Relaxed structures from a DFT study of Ta(CH3O)5 adsorbed on Al-terminated Al3Ta(110) precovered with 7.5 CH3 per nm²

They can include metastable forms and reference structures, such as a clean host or a free molecule. Learned potentials proposed many of the starting structures, and made any amorphous part.

A slab (Al88C19H57O5Ta25), relaxed in rev-vdW-DF2 with the first 64 atoms held:
194
Lattice="13.8361 0 0 -3.2695 13.4442 0 0 0 30" pbc="T T F"
Al 2.39 0.84 6
Al 9.308 0.84 6
Al 0.252 2.521 6
Al 7.17 2.521 6
Al 5.032 4.201 6
Al 11.95 4.201 6
Al 2.893 5.882 6
Al 9.811 5.882 6
Al 0.755 7.562 6
Al 7.673 7.562 6
Al -1.383 9.243 6
Al 5.535 9.243 6
Al 3.397 10.923 6
Al 10.315 10.923 6
Al 1.259 12.604 6
Al 8.177 12.604 6
Al 0 0 7.36
Ta 6.918 0 7.36
Al 4.78 1.681 7.36
Ta 11.698 1.681 7.36
Ta 2.642 3.361 7.36
Al 9.56 3.361 7.36
Al 0.503 5.042 7.36
Ta 7.421 5.042 7.36
Ta -1.635 6.722 7.36
Al 5.283 6.722 7.36
Ta 3.145 8.403 7.36
Al 10.063 8.403 7.36
Al 1.007 10.083 7.36
Ta 7.925 10.083 7.36
Ta -1.131 11.764 7.36
Al 5.787 11.764 7.36
Al 2.39 0.84 8.72
Al 9.308 0.84 8.72
Al 0.252 2.521 8.72
Al 7.17 2.521 8.72
Al 5.032 4.201 8.72
Al 11.95 4.201 8.72
Al 2.893 5.882 8.72
Al 9.811 5.882 8.72
Al 0.755 7.562 8.72
Al 7.673 7.562 8.72
Al -1.383 9.243 8.72
Al 5.535 9.243 8.72
Al 3.397 10.923 8.72
Al 10.315 10.923 8.72
Al 1.259 12.604 8.72
Al 8.177 12.604 8.72
Ta 0 0 10.079
Al 6.918 0 10.079
Ta 4.78 1.681 10.079
Al 11.698 1.681 10.079
Al 2.642 3.361 10.079
Ta 9.56 3.361 10.079
Ta 0.503 5.042 10.079
Al 7.421 5.042 10.079
Al -1.635 6.722 10.079
Ta 5.283 6.722 10.079
Al 3.145 8.403 10.079
Ta 10.063 8.403 10.079
Ta 1.007 10.083 10.079
Al 7.925 10.083 10.079
Al -1.131 11.764 10.079
Ta 5.787 11.764 10.079
Al 2.38 0.832 11.331
Al 7.662 7.552 11.335
Al 9.337 0.861 11.399
Al 0.783 7.584 11.404
Al 0.231 2.476 11.475
Al 7.197 2.527 11.463
Al 5.032 4.204 11.459
Al 11.954 4.194 11.456
Al 2.874 5.868 11.475
Al 9.811 5.908 11.474
Al -1.357 9.25 11.465
Al 5.513 9.196 11.479
Al 3.401 10.916 11.453
Al 10.316 10.93 11.456
Al 1.259 12.634 11.471
Al 8.157 12.589 11.475
Ta 6.956 0.008 12.703
Ta 2.648 3.29 12.702
Ta 7.415 5.062 12.702
Ta -1.599 6.728 12.705
Ta 7.931 10.011 12.702
Ta -1.135 11.791 12.701
Ta 11.671 1.675 12.845
Ta 3.115 8.399 12.847
Al 9.581 3.477 12.942
Al 0.503 4.959 12.917
Al 1.024 10.198 12.945
Al 5.782 11.674 12.917
Al 4.854 1.714 13.037
Al 5.22 6.664 13.009
Al 10.131 8.424 13.047
Al 10.507 13.39 12.996
Al 2.409 0.815 13.888
Al 7.692 7.532 13.892
Al 9.257 0.76 13.993
Al 0.699 7.486 14.001
Al 5.101 4.2 14.24
Al 12.039 4.338 14.228
Al 10.376 10.917 14.217
Al 3.477 11.056 14.221
Al 0.312 2.461 14.281
Al 7.182 2.471 14.28
Al 2.819 5.611 14.258
Al 9.804 5.928 14.294
Al -1.383 9.187 14.28
Al 5.595 9.182 14.293
Al 8.102 12.328 14.253
Al 1.253 12.662 14.288
H 11.581 1.897 15.094
H 3.01 8.635 15.093
C 10.483 1.714 15.301
C 1.917 8.439 15.315
H 10.063 2.673 15.627
H 1.492 9.399 15.631
C 10.582 11.531 16.13
H 10.52 1.021 16.152
C 0.501 1.87 16.203
C 12.365 4.48 16.214
C 5.286 4.688 16.193
C 2.235 5.472 16.178
H 1.97 7.762 16.178
C 5.712 8.595 16.221
C 3.78 11.228 16.208
C 7.5 12.192 16.161
H 1.023 0.902 16.291
C 7.379 2.229 16.275
H 1.168 5.691 16.331
C 9.514 6.036 16.285
H 6.238 7.629 16.318
C -1.21 9.013 16.282
H -2.173 11.56 16.33
H 6.436 12.428 16.316
H 10.188 12.541 16.303
C 0.963 12.89 16.273
H 2.395 4.41 16.427
H 6.359 4.682 16.433
H 4.906 5.697 16.397
H 7.638 11.128 16.413
H 7.882 1.279 16.516
H -0.437 4.235 16.485
H 12.188 5.532 16.482
H 8.496 6.38 16.53
H 4.805 10.963 16.495
H 3.626 12.29 16.452
H -0.021 13.323 16.513
H -0.717 8.069 16.562
H 5.007 0.088 16.72
H 13.359 1.746 16.695
H 6.374 2.187 16.724
H 9.632 5.036 16.735
H 4.709 8.458 16.661
H 11.617 9.002 16.726
H -0.652 9.846 16.737
H 1.086 2.606 16.777
H 7.931 3.049 16.761
H 11.701 3.849 16.824
H 10.236 6.713 16.767
H 6.258 9.326 16.837
H 3.093 10.627 16.822
H 1.007 11.905 16.767
H 4.768 3.98 16.858
H 2.819 6.072 16.89
H 10.106 10.852 16.852
H 8.098 12.779 16.874
H 8.742 8.949 17.199
H 11.317 1.347 18.223
C 8.784 8.953 18.304
H 8.976 0.23 18.639
H 9.842 8.982 18.621
H 8.323 8.019 18.665
O 8.072 10.06 18.81
H -1.619 11.028 18.837
H 4.88 12.101 18.847
H -2.283 12.677 19.102
C 11.823 1.171 19.19
O 9.153 13.336 19.221
H 12.605 1.939 19.309
C 5.518 12.848 19.348
C -2.192 11.664 19.531
O 10.367 11.119 19.749
O 6.713 12.256 19.764
Ta 8.504 11.614 19.861
H 11.078 1.3 19.994
H 4.971 13.254 20.216
H -1.637 11.729 20.483
O 8.46 11.378 21.749
H 10.302 10.537 22.237
C 9.365 10.87 22.713
H 8.903 10.019 23.235
H 9.592 11.656 23.451

A slab (Al88C19H57O5Ta25), relaxed in rev-vdW-DF2 with the first 64 atoms held:
194
Lattice="13.8361 0 0 -3.2695 13.4442 0 0 0 30" pbc="T T F"
Al 2.39 0.84 6
Al 9.308 0.84 6
Al 0.252 2.521 6
Al 7.17 2.521 6
Al 5.032 4.201 6
Al 11.95 4.201 6
Al 2.893 5.882 6
Al 9.811 5.882 6
Al 0.755 7.562 6
Al 7.673 7.562 6
Al -1.383 9.243 6
Al 5.535 9.243 6
Al 3.397 10.923 6
Al 10.315 10.923 6
Al 1.259 12.604 6
Al 8.177 12.604 6
Al 0 0 7.36
Ta 6.918 0 7.36
Al 4.78 1.681 7.36
Ta 11.698 1.681 7.36
Ta 2.642 3.361 7.36
Al 9.56 3.361 7.36
Al 0.503 5.042 7.36
Ta 7.421 5.042 7.36
Ta -1.635 6.722 7.36
Al 5.283 6.722 7.36
Ta 3.145 8.403 7.36
Al 10.063 8.403 7.36
Al 1.007 10.083 7.36
Ta 7.925 10.083 7.36
Ta -1.131 11.764 7.36
Al 5.787 11.764 7.36
Al 2.39 0.84 8.72
Al 9.308 0.84 8.72
Al 0.252 2.521 8.72
Al 7.17 2.521 8.72
Al 5.032 4.201 8.72
Al 11.95 4.201 8.72
Al 2.893 5.882 8.72
Al 9.811 5.882 8.72
Al 0.755 7.562 8.72
Al 7.673 7.562 8.72
Al -1.383 9.243 8.72
Al 5.535 9.243 8.72
Al 3.397 10.923 8.72
Al 10.315 10.923 8.72
Al 1.259 12.604 8.72
Al 8.177 12.604 8.72
Ta 0 0 10.079
Al 6.918 0 10.079
Ta 4.78 1.681 10.079
Al 11.698 1.681 10.079
Al 2.642 3.361 10.079
Ta 9.56 3.361 10.079
Ta 0.503 5.042 10.079
Al 7.421 5.042 10.079
Al -1.635 6.722 10.079
Ta 5.283 6.722 10.079
Al 3.145 8.403 10.079
Ta 10.063 8.403 10.079
Ta 1.007 10.083 10.079
Al 7.925 10.083 10.079
Al -1.131 11.764 10.079
Ta 5.787 11.764 10.079
Al 2.392 0.844 11.31
Al 0.253 2.523 11.399
Al 7.162 2.517 11.433
Al 5.054 4.224 11.426
Al 11.961 4.198 11.433
Al 0.729 7.563 11.439
Al 7.699 7.575 11.436
Al 5.532 9.258 11.439
Al 3.381 10.926 11.427
Al 8.175 12.608 11.398
Al 9.291 0.805 11.533
Al 2.892 5.891 11.474
Al 9.812 5.875 11.477
Al -1.39 9.233 11.54
Al 10.332 10.908 11.466
Al 1.258 12.625 11.461
Ta 3.116 8.416 12.656
Ta 7.926 10.142 12.681
Ta -1.123 11.81 12.742
Ta 7.404 5.098 12.791
Ta 12.198 6.68 12.788
Al 1.052 10.131 12.819
Ta 3.633 13.394 12.796
Al 4.827 1.655 12.888
Ta 11.709 1.681 12.851
Ta 2.674 3.325 12.906
Al 5.31 6.874 12.911
Al 10.109 8.432 12.933
Al 5.717 11.664 12.912
Al 10.51 13.338 12.945
Al 9.513 3.394 12.964
Al 0.574 5.069 13.096
Al 2.412 0.747 13.82
Al 0.324 2.397 14.048
Al 4.934 4.246 14.021
Al 7.111 2.517 14.128
Al 12.03 4.224 14.127
Al 0.741 7.595 14.118
H -1.419 10.251 14.058
Al 8.086 12.587 14.093
Al 7.762 7.769 14.165
Al 3.249 10.73 14.21
Al 10.129 10.86 14.216
Al 9.835 5.878 14.256
Al 2.949 6.128 14.263
Al 5.532 9.283 14.274
Al 1.306 12.713 14.301
Al 9.374 1.107 14.378
H 7.26 5.382 14.979
H 0.173 10.139 15.047
H 3.926 12.968 14.963
C -0.92 10.162 15.075
C 6.172 5.246 15.273
Al -1.52 8.169 15.304
C 4.988 13.158 15.318
C 3.185 3.293 15.355
H 5.813 6.249 15.528
H 5.426 12.166 15.487
H 3.316 2.265 15.704
O 0.172 1.646 15.788
Ta 11.93 1.629 15.798
H 2.265 3.701 15.792
H -1.249 10.916 15.794
O 12.239 3.703 15.906
H 3.968 3.846 15.907
O 8.272 13.036 15.939
C 6.523 2.36 16.061
H 9.859 4.057 16.05
C 9.664 5.13 16.12
C 8.233 7.834 16.117
O 9.973 1.877 16.195
H 5.473 2.634 16.218
H 6.268 4.655 16.194
C 0.685 7.854 16.19
H 1.726 8.192 16.221
C 2.739 10.607 16.166
C 10.272 10.855 16.21
H 8.051 0.165 16.301
H 1.776 0.424 16.282
C 3.262 6.152 16.274
H 8.34 8.902 16.337
C 5.582 9.452 16.289
C 1.068 13.128 16.269
H 3.989 0.715 16.431
H 6.591 1.314 16.377
H 9.187 7.366 16.355
H 1.661 10.671 16.359
H 8.642 5.262 16.503
H 3.405 7.209 16.546
H 3.069 9.609 16.482
H -0.75 5.429 16.64
H 4.139 5.614 16.65
H 6.615 9.476 16.642
H 9.257 10.711 16.594
H 10.645 11.828 16.572
H 7.126 2.977 16.739
H 0.64 6.9 16.731
H 10.88 10.066 16.655
H 5.083 10.358 16.651
H 0.333 12.448 16.733
C 1.061 1.105 16.773
H 10.36 5.57 16.847
H 2.389 5.782 16.832
H 7.471 7.401 16.781
H 0.165 8.608 16.795
H 5.091 8.591 16.771
H 3.237 11.342 16.814
H 2.007 13.032 16.831
H 7.363 11.408 16.854
C -0.956 4.405 16.974
C 7.69 12.422 17.108
H -0.006 3.907 17.229
C 11.675 7.89 17.186
H 1.615 1.909 17.279
H 10.595 7.94 17.36
H 6.82 13.003 17.437
H 0.485 0.523 17.502
C 9.383 2.024 17.503
H 8.451 1.454 17.562
H 12.034 6.941 17.61
O 12.2 1.579 17.73
H 9.165 3.087 17.678
H -1.703 8.691 17.793
H 12.225 4.43 17.856
H 8.437 12.386 17.912
H 10.086 1.663 18.261
C 12.589 1.808 19.057
H -0.26 2.299 19.11
H 12.648 0.853 19.609
H 11.858 2.458 19.571

A slab (Al88C19H57O5Ta25), relaxed in rev-vdW-DF2 with the first 64 atoms held:
194
Lattice="13.8361 0 0 -3.2695 13.4442 0 0 0 30" pbc="T T F"
Al 2.39 0.84 6
Al 9.308 0.84 6
Al 0.252 2.521 6
Al 7.17 2.521 6
Al 5.032 4.201 6
Al 11.95 4.201 6
Al 2.893 5.882 6
Al 9.811 5.882 6
Al 0.755 7.562 6
Al 7.673 7.562 6
Al -1.383 9.243 6
Al 5.535 9.243 6
Al 3.397 10.923 6
Al 10.315 10.923 6
Al 1.259 12.604 6
Al 8.177 12.604 6
Al 0 0 7.36
Ta 6.918 0 7.36
Al 4.78 1.681 7.36
Ta 11.698 1.681 7.36
Ta 2.642 3.361 7.36
Al 9.56 3.361 7.36
Al 0.503 5.042 7.36
Ta 7.421 5.042 7.36
Ta -1.635 6.722 7.36
Al 5.283 6.722 7.36
Ta 3.145 8.403 7.36
Al 10.063 8.403 7.36
Al 1.007 10.083 7.36
Ta 7.925 10.083 7.36
Ta -1.131 11.764 7.36
Al 5.787 11.764 7.36
Al 2.39 0.84 8.72
Al 9.308 0.84 8.72
Al 0.252 2.521 8.72
Al 7.17 2.521 8.72
Al 5.032 4.201 8.72
Al 11.95 4.201 8.72
Al 2.893 5.882 8.72
Al 9.811 5.882 8.72
Al 0.755 7.562 8.72
Al 7.673 7.562 8.72
Al -1.383 9.243 8.72
Al 5.535 9.243 8.72
Al 3.397 10.923 8.72
Al 10.315 10.923 8.72
Al 1.259 12.604 8.72
Al 8.177 12.604 8.72
Ta 0 0 10.079
Al 6.918 0 10.079
Ta 4.78 1.681 10.079
Al 11.698 1.681 10.079
Al 2.642 3.361 10.079
Ta 9.56 3.361 10.079
Ta 0.503 5.042 10.079
Al 7.421 5.042 10.079
Al -1.635 6.722 10.079
Ta 5.283 6.722 10.079
Al 3.145 8.403 10.079
Ta 10.063 8.403 10.079
Ta 1.007 10.083 10.079
Al 7.925 10.083 10.079
Al -1.131 11.764 10.079
Ta 5.787 11.764 10.079
Al 2.38 0.83 11.334
Al 7.665 7.554 11.331
Al 9.335 0.862 11.4
Al 0.784 7.583 11.402
Al 0.23 2.473 11.474
Al 7.198 2.529 11.466
Al 5.034 4.207 11.458
Al 11.952 4.192 11.457
Al 2.872 5.866 11.474
Al 9.813 5.913 11.468
Al 5.514 9.195 11.477
Al -1.354 9.251 11.462
Al 3.401 10.915 11.455
Al 10.314 10.93 11.454
Al 1.258 12.632 11.475
Al 8.155 12.589 11.478
Ta 6.954 0.006 12.705
Ta 2.65 3.289 12.699
Ta 7.424 5.071 12.708
Ta -1.596 6.728 12.703
Ta 7.929 10.01 12.698
Ta -1.139 11.787 12.702
Ta 11.667 1.674 12.846
Ta 3.118 8.396 12.848
Al 0.495 4.947 12.928
Al 1.027 10.197 12.947
Al 5.782 11.677 12.918
Al 4.851 1.709 13.046
Al 9.581 3.479 12.952
Al 5.223 6.665 13.002
Al 10.141 8.445 13.01
Al 10.504 13.39 13.007
Al 2.407 0.812 13.893
Al 7.694 7.538 13.892
Al 9.254 0.762 13.992
Al 0.704 7.485 13.998
Al 5.103 4.2 14.231
Al 12.026 4.322 14.24
Al 2.822 5.608 14.244
Al 10.381 10.922 14.223
Al 3.48 11.056 14.228
Al 0.315 2.463 14.279
Al 7.176 2.466 14.283
Al 9.841 5.973 14.27
Al -1.376 9.186 14.283
Al 5.594 9.182 14.285
Al 8.097 12.319 14.261
Al 1.251 12.657 14.295
H 11.587 1.885 15.098
H 3.022 8.616 15.102
C 10.492 1.691 15.309
C 1.929 8.418 15.322
H 10.069 2.645 15.645
H 1.503 9.375 15.648
C 2.186 5.415 16.142
H 10.534 0.993 16.154
C 0.493 1.868 16.203
C 12.152 4.459 16.248
C 5.285 4.767 16.165
C 9.501 6.413 16.214
H 1.979 7.73 16.176
C 5.755 8.588 16.21
C 3.791 11.216 16.215
C 10.566 11.448 16.164
C 7.51 12.164 16.178
H 1.168 1.003 16.335
C 7.363 2.274 16.283
H 1.102 5.586 16.25
H 4.864 5.764 16.35
H 6.251 7.607 16.297
C -1.195 8.977 16.282
H 6.444 12.387 16.332
C 0.955 12.817 16.283
H 2.374 4.354 16.372
H 6.361 4.813 16.384
H 8.827 7.275 16.364
H 7.664 11.098 16.412
H -2.197 11.438 16.403
H 10.197 12.464 16.354
H 12.5 5.484 16.46
H -0.681 8.038 16.544
H 4.815 10.946 16.5
H 3.64 12.276 16.467
H -0.041 13.214 16.538
H 7.875 1.337 16.552
H 13.356 1.575 16.63
H 6.355 2.234 16.727
H 12.846 3.753 16.72
H 11.175 4.336 16.738
H 9.026 5.549 16.71
H 10.444 6.646 16.731
H 4.768 8.492 16.692
H 11.633 8.931 16.723
H 1.024 11.818 16.744
H 4.979 0.019 16.757
H 0.908 2.687 16.813
H 7.904 3.112 16.751
H 6.353 9.307 16.791
H -0.655 9.812 16.757
H 3.103 10.613 16.826
H 10.043 10.754 16.839
H 4.81 4.059 16.857
H 2.716 6.019 16.894
H 8.097 12.75 16.9
H 3.389 2.245 17.384
H 11.431 1.57 18.249
C 3.422 2.377 18.481
H 3.236 3.439 18.719
H 1.015 5.373 18.722
H 4.433 2.103 18.829
H 10.854 11.645 19.029
H -1.306 12.282 18.967
O 2.465 1.544 19.091
H 12.129 0.218 19.213
C 11.834 1.282 19.236
H -0.56 4.676 19.231
O 12.93 2.11 19.555
C 0.47 4.905 19.56
C -2.188 12.133 19.617
H 11.034 1.411 19.984
O 1.115 3.73 19.974
O -2.625 13.366 20.119
Ta 0.895 1.821 20.179
H 0.426 5.629 20.392
H -1.908 11.468 20.45
O 1.153 1.891 22.065
H 1.578 3.88 22.506
C 1.391 2.918 23.009
H 2.268 2.653 23.621
H 0.517 3.019 23.672
